Relaxed structures from a DFT study of N on O's site next to a vacancy of O in HfSiO4 (I41/amd)

They can include metastable forms, forms that only their symmetry keeps from distorting, and reference structures, such as a clean host or a free molecule. Many lattices were held, and may come from another functional. Learned potentials proposed many of the starting structures, and made any amorphous part.

A supercell with the defect (30 Hf, 1 N, 118 O and 30 Si atoms, charge +2, net moment 1 μB), relaxed in HSE06:
179
Lattice="9.8718 3.2906 8.9562 3.2906 -9.8718 -8.9562 -3.2906 9.8718 -8.9562" pbc="T T T"
O -0.013 0.427 -16.756
Si -0.004 1.636 -15.67
O 1.209 -1.642 -15.254
O 1.213 1.639 -14.596
Hf 3.29 1.635 -14.177
O 3.308 -0.446 -13.764
O 0.001 3.726 -13.096
Si 3.295 -1.657 -12.679
Hf -0.006 1.639 -12.694
O 2.078 -4.952 -12.276
O 2.076 1.611 -12.288
O 4.512 1.616 -12.287
O 2.076 -1.667 -11.606
O 4.513 -1.666 -11.601
Si 3.287 -4.96 -11.194
Si 3.294 1.567 -11.225
Hf -0.012 4.922 -11.202
O -0.018 0.432 -10.794
O 6.597 0.455 -10.795
O 0.012 2.861 -10.789
O 6.573 2.881 -10.789
O 3.281 -6.17 -10.112
O 3.291 -3.752 -10.107
O 3.294 0.369 -10.133
O 3.293 2.768 -10.124
Hf 3.292 4.774 -9.782
Hf 3.262 -8.23 -9.689
Hf 3.291 -1.702 -9.704
Si -0.007 1.643 -9.713
Si 6.59 1.666 -9.711
O 1.21 -1.659 -9.295
O 5.378 -1.644 -9.289
O -1.172 4.919 -9.298
O 1.288 4.964 -9.239
O 5.291 4.976 -9.239
O 5.367 -4.994 -8.642
O 1.216 1.634 -8.649
O 5.368 1.643 -8.647
O 7.799 1.659 -8.625
O -1.201 8.217 -8.605
Hf 3.291 1.53 -8.264
Hf 3.29 -4.96 -8.208
Si 6.588 -1.651 -8.201
Si 0.031 4.933 -8.201
Si 6.547 4.943 -8.202
O 3.274 -7.027 -7.801
O 3.308 -2.897 -7.778
O 3.297 -0.497 -7.834
O 3.29 3.695 -7.727
O 6.574 -2.869 -7.125
O 6.6 -0.442 -7.115
O 0.038 3.716 -7.124
O 6.544 3.723 -7.129
O -0.028 6.15 -7.13
O 6.609 6.162 -7.132
Hf 6.581 -4.943 -6.723
Si 3.303 -1.675 -6.712
Hf -0.018 1.633 -6.732
Hf 6.598 1.633 -6.732
Hf -0.018 8.206 -6.696
O 2.07 1.483 -6.385
O 4.514 1.479 -6.386
O 2.083 -4.937 -6.299
O 4.511 -4.949 -6.309
O 8.653 1.643 -6.303
O 2.1 8.197 -6.334
O 4.489 8.207 -6.335
Si 3.29 4.231 -6.218
O 2.047 5.086 -5.67
O 4.53 5.093 -5.679
O 2.094 -1.624 -5.625
O 4.503 -1.618 -5.608
O 8.653 -1.638 -5.615
O 8.657 4.927 -5.632
Si 3.293 1.553 -5.337
Si 3.3 -4.938 -5.225
Hf 6.589 -1.646 -5.204
Si 9.864 1.644 -5.22
Hf -0.016 4.939 -5.226
Hf 6.589 4.957 -5.23
Si 3.295 8.245 -5.226
O 3.295 3.135 -4.855
O 6.586 -6.158 -4.819
O 6.573 -3.722 -4.802
O 0.015 0.436 -4.808
O 6.565 0.427 -4.786
O 0.051 2.859 -4.823
O 6.526 2.863 -4.834
O 0.002 7.007 -4.811
O 6.577 7.031 -4.811
O 3.294 9.472 -4.17
O 3.306 -3.717 -4.143
O 9.866 -3.713 -4.13
O 9.857 0.432 -4.136
O 3.295 0.579 -4.066
O 9.865 2.857 -4.14
O 3.297 7.072 -4.1
Si 6.583 -4.948 -3.745
Hf 3.295 -1.662 -3.724
Hf 9.868 -1.639 -3.716
Si 0.031 1.653 -3.731
Si 6.547 1.665 -3.734
Hf 3.285 5.099 -3.663
Si 6.579 8.245 -3.728
O 5.358 -1.663 -3.263
O 7.787 -1.674 -3.265
O 1.233 -1.633 -3.317
O 1.222 4.933 -3.31
O 5.352 4.963 -3.319
O 7.785 4.955 -3.331
O 1.256 1.687 -2.654
O 5.319 1.715 -2.657
O 7.763 1.679 -2.651
O 7.799 8.244 -2.651
O 5.377 -4.978 -2.646
O 7.79 -4.971 -2.647
O 5.368 8.248 -2.642
Hf 9.89 -4.922 -2.253
Si 6.576 -1.642 -2.182
Hf 9.867 1.647 -2.245
Si 6.577 4.973 -2.248
Hf 3.297 8.276 -2.208
Hf 3.284 1.568 -2.106
O 3.29 3.705 -1.916
O 3.301 -2.88 -1.823
O 9.865 -2.862 -1.812
O 3.296 -0.464 -1.804
O 9.867 -0.431 -1.825
O 3.288 6.149 -1.805
O 6.564 -0.374 -1.153
O 6.578 3.762 -1.168
O 6.58 6.181 -1.162
O 6.597 10.317 -1.154
N 6.58 -2.897 -0.929
Hf 6.595 1.726 -0.766
Si 3.288 4.889 -0.763
Si 3.299 -1.685 -0.725
Si 9.867 -1.64 -0.74
Hf 6.593 8.249 -0.737
O 11.042 -4.949 -0.346
O 2.078 1.618 -0.304
O 4.5 1.639 -0.308
O 8.652 1.653 -0.342
O 4.51 8.238 -0.331
O 4.531 -1.664 0.336
O 8.636 -1.635 0.33
O 11.076 -1.641 0.345
O 4.501 4.899 0.314
O 8.656 4.949 0.332
Si 9.869 1.642 0.741
Hf 6.578 4.983 0.739
Hf 6.585 11.521 0.747
Hf 6.585 -1.428 0.786
Si 3.29 1.63 0.785
O 6.587 2.925 1.149
O 6.586 0.537 1.153
O 6.575 7.038 1.16
O 6.585 9.453 1.165
O 3.311 0.411 1.847
O 9.863 0.432 1.827
O 3.287 2.849 1.843
O 9.86 2.855 1.822
Hf 9.894 -1.643 2.247
Si 6.585 1.743 2.253
Si 6.574 8.243 2.251
O 5.363 4.963 2.648
O 7.795 4.965 2.653
O 5.369 1.692 3.317
O 7.801 1.692 3.321
O 7.788 8.228 3.328
Hf 9.876 1.657 3.729
Si 6.578 4.958 3.729
O 9.868 -0.419 4.14
O 6.586 3.742 4.81
Hf 6.593 1.669 5.218
O 8.671 1.654 5.634
O 8.681 4.942 6.305
Si 9.883 1.655 6.716
O 9.888 2.871 7.793
